Relaxed structures from a DFT study of a free-standing 0.76 nm thick (100) film of Rh (Fm-3m); 4 atomic layers, with 6.9 O atoms/nm² adsorbed in an ordered layer on the top face

They can include metastable forms, forms that only their symmetry keeps from distorting, and reference structures, such as a clean host or a free molecule. Many lattices were held, and may come from another functional.

A film (1 O and 8 Rh atoms), relaxed in PBEsol:
9
Lattice="2.6902 2.6902 0 -2.6902 2.6902 0 0 0 20.7" pbc="T T F"
Rh -1.336 1.355 7.609
Rh -1.335 4.045 7.608
Rh 0.009 0.012 9.39
Rh 0.01 2.701 9.409
Rh -1.333 1.356 11.303
Rh 1.356 1.357 11.303
Rh -2.678 2.702 13.14
Rh 0.012 2.703 13.125
O -2.641 2.659 14.866

A film (1 O and 8 Rh atoms), relaxed in PBEsol:
9
Lattice="2.6902 2.6902 0 -2.6902 2.6902 0 0 0 20.7" pbc="T T F"
Rh -1.351 4.017 7.615
Rh 1.349 4.017 7.607
Rh 0 2.672 9.408
Rh 0 5.362 9.408
Rh -1.308 4.017 11.291
Rh 1.329 4.017 11.286
Rh -2.641 2.65 13.174
Rh 0.05 2.694 13.173
O 0.466 1.327 14.4

A film (1 O and 8 Rh atoms), relaxed in PBEsol:
9
Lattice="2.6902 2.6902 0 -2.6902 2.6902 0 0 0 20.7" pbc="T T F"
Rh -1.33 1.352 7.545
Rh -1.33 4.043 7.542
Rh -2.675 2.698 9.339
Rh 0.015 2.698 9.339
Rh -1.33 1.352 11.188
Rh -1.33 4.043 11.217
Rh -2.675 2.698 13.118
Rh 0.015 2.698 13.118
O -1.33 4.043 14.079

A film (1 O and 8 Rh atoms), relaxed in r2SCAN:
9
Lattice="2.6902 2.6902 0 -2.6902 2.6902 0 0 0 20.7" pbc="T T F"
Rh -1.33 1.352 7.499
Rh -1.33 4.043 7.501
Rh -2.675 2.698 9.321
Rh 0.015 2.698 9.321
Rh -1.33 1.352 11.188
Rh -1.33 4.043 11.228
Rh -2.675 2.698 13.15
Rh 0.015 2.698 13.15
O -1.33 4.043 14.126

A film (1 O and 8 Rh atoms), relaxed in PBEsol:
9
Lattice="2.6902 2.6902 0 -2.6902 2.6902 0 0 0 20.7" pbc="T T F"
Rh -1.237 1.279 7.636
Rh -1.251 3.969 7.636
Rh -2.589 2.627 9.432
Rh 0.101 2.621 9.432
Rh -1.274 1.279 11.316
Rh -1.214 3.969 11.316
Rh 0.101 2.661 13.199
Rh 0.101 5.278 13.199
O 0.101 1.279 14.459

A film (1 O and 8 Rh atoms), relaxed in r2SCAN:
9
Lattice="2.6902 2.6902 0 -2.6902 2.6902 0 0 0 20.7" pbc="T T F"
Rh -1.238 1.279 7.592
Rh -1.25 3.969 7.592
Rh -2.589 2.627 9.413
Rh 0.101 2.621 9.413
Rh -1.274 1.279 11.321
Rh -1.214 3.969 11.321
Rh -2.589 2.59 13.233
Rh 0.101 2.658 13.233
O 0.101 1.279 14.506
